Relaxed surfaces of ZrSiS (P4/nmm)

Miller indices refer to the conventional cell with roughly a = 3.5 Å, c = 8.1 Å. A slab's termination, or an adsorbate's site, needn't be the most stable one. Unless it was free, the lattice is the bulk crystal's, which may come from another functional.

A (001) slab (2 S, 2 Si and 2 Zr atoms), relaxed in RPBE:
6
Lattice="3.569 0 0 0 3.569 0 0 0 21.1996" pbc="T T F"
S 2.677 2.677 7.428
Zr 0.892 0.892 8.416
Si 2.677 0.892 10.6
Si 0.892 2.677 10.6
Zr 2.677 2.677 12.784
S 0.892 0.892 13.771

A (001) slab with H added as an adsorbate (1 H, 4 S, 4 Si and 4 Zr atoms), relaxed in RPBE with the first 8 atoms held:
13
Lattice="3.569 3.569 0 -3.569 3.569 0 0 0 21.1996" pbc="T T F"
S -0.892 2.677 6.178
S 2.677 2.677 6.178
Zr 0.892 0.892 7.166
Zr 0.892 4.461 7.166
Si -0.892 0.892 9.35
Si -2.677 2.677 9.35
Si 0.892 2.677 9.35
Si -0.892 4.461 9.35
H -0.857 0.892 10.933
Zr -0.892 2.739 11.58
Zr -0.892 6.183 11.58
S -2.645 4.461 12.66
S 0.867 4.461 12.651

A (001) slab with H added as an adsorbate (1 H, 4 S, 4 Si and 4 Zr atoms), relaxed in RPBE with the first 8 atoms held:
13
Lattice="3.569 3.569 0 -3.569 3.569 0 0 0 21.1996" pbc="T T F"
S -0.892 2.677 6.178
S 2.677 2.677 6.178
Zr 0.892 0.892 7.166
Zr 0.892 4.461 7.166
Si -0.892 0.892 9.35
Si -2.677 2.677 9.35
Si 0.892 2.677 9.35
Si -0.892 4.461 9.35
Zr -0.892 2.677 11.487
Zr 2.677 2.677 11.487
S 0.892 0.892 12.578
S 0.892 4.461 12.591
H 0.892 0.892 13.945
